Relaxed crystal structures

LiGeSbSe3 (P21/c), relaxed in r2SCAN+rVV10:
{"group": "P2_1/a", "cell": {"a": 8.245, "b": 11.944, "c": 5.723, "beta": 89.96}, "sites": [["Li", "4e", 0.3662, 0.7552, 0.246], ["Ge", "4e", 0.3476, 0.4119, 0.2759], ["Sb", "4e", 0.3364, 0.0829, 0.23], ["Se", "4e", 0.1221, 0.2515, 0.2526], ["Se", "4e", 0.141, 0.5853, 0.233], ["Se", "4e", 0.1334, 0.9129, 0.2739]]}

CaGeSe2 (P4/mmm), no spin, relaxed in r2SCAN+rVV10:
{"group": "P4/mmm", "cell": {"a": 4.078, "c": 5.779}, "sites": [["Ca", "1a", 0, 0, 0], ["Ge", "1d", 0.5, 0.5, 0.5], ["Se", "1b", 0, 0, 0.5], ["Se", "1c", 0.5, 0.5, 0]]}

NaInGeSe4 (P21/c), relaxed in r2SCAN+rVV10:
{"group": "P2_1/c", "cell": {"a": 7.658, "b": 15.58, "c": 7.531, "beta": 113.86}, "sites": [["Na", "4e", 0.1661, 0.1406, 0.7118], ["In", "4e", 0.6276, 0.2875, 0.7904], ["Ge", "4e", 0.9221, 0.0769, 0.0781], ["Se", "4e", 0.409, 0.2172, 0.4716], ["Se", "4e", -0.043, 0.211, -0.0402], ["Se", "4e", 0.7987, 0.0634, 0.3161], ["Se", "4e", 0.7626, -0.0187, 0.8135]]}

LiInGeSe4 (I-4), no spin, relaxed in r2SCAN+rVV10:
{"group": "I-4", "cell": {"a": 5.742, "c": 10.864}, "sites": [["Li", "2a", 0, 0, 0], ["In", "2c", 0, 0.5, 0.25], ["Ge", "2b", 0, 0, 0.5], ["Se", "8g", 0.2079, 0.2598, 0.6288]]}
